Relaxed surfaces of LaHg3P3 (P63/mmc)

Miller indices refer to the conventional cell with roughly a = 4.3 Å, c = 21.2 Å. A slab's termination, or an adsorbate's site, needn't be the most stable one. Unless it was free, the lattice is the bulk crystal's, which may come from another functional.

A (0001) slab (6 Hg, 2 La and 6 P atoms), relaxed in r2SCAN with the first 7 atoms held:
14
Lattice="4.3248 0 0 -2.1624 3.7454 0 0 0 34.0656" pbc="T T F"
La 0 0 13.087
P 2.162 1.248 14.749
Hg 0 2.497 15.712
Hg 2.162 1.248 18.353
P 0 2.497 18.353
Hg 0 2.497 20.994
P 2.162 1.248 21.958
Hg 0 2.497 7.681
P 2.162 1.248 7.867
Hg 2.162 1.248 10.387
P 0 2.497 11.514
La 0 0 23.514
P 0 2.497 25.45
Hg 2.162 1.248 25.896

A (10-10) slab (18 Hg, 6 La and 18 P atoms), relaxed in r2SCAN:
42
Lattice="4.3248 0 0 0 21.0666 0 0 0 28.1247" pbc="T T F"
P 2.162 15.8 7.571
Hg 2.162 13.446 8.594
Hg 2.162 18.154 8.594
Hg 0 15.8 8.939
P 0 12.104 9.109
P 0 19.496 9.109
La 2.162 10.541 10.445
La 2.162 21.059 10.445
P 0 1.67 11.543
P 0 8.863 11.543
Hg 0 13.124 11.552
P 0 15.8 11.58
Hg 0 18.476 11.552
Hg 0 5.267 11.769
P 2.162 5.267 12.722
Hg 2.162 2.544 12.766
Hg 2.162 7.989 12.766
P 2.162 12.209 12.821
Hg 2.162 15.8 12.765
P 2.162 19.391 12.821
La 0 0 14.062
La 0 10.533 14.062
P 2.162 1.675 15.303
P 2.162 8.858 15.303
Hg 2.162 5.267 15.359
Hg 2.162 13.078 15.359
P 2.162 15.8 15.403
Hg 2.162 18.522 15.359
Hg 0 15.8 16.356
P 0 5.267 16.544
Hg 0 2.59 16.573
Hg 0 7.943 16.573
P 0 12.204 16.582
P 0 19.396 16.582
La 2.162 0.008 17.679
La 2.162 10.525 17.679
P 0 1.571 19.015
P 0 8.963 19.015
Hg 0 5.267 19.186
Hg 2.162 2.912 19.53
Hg 2.162 7.621 19.53
P 2.162 5.267 20.554
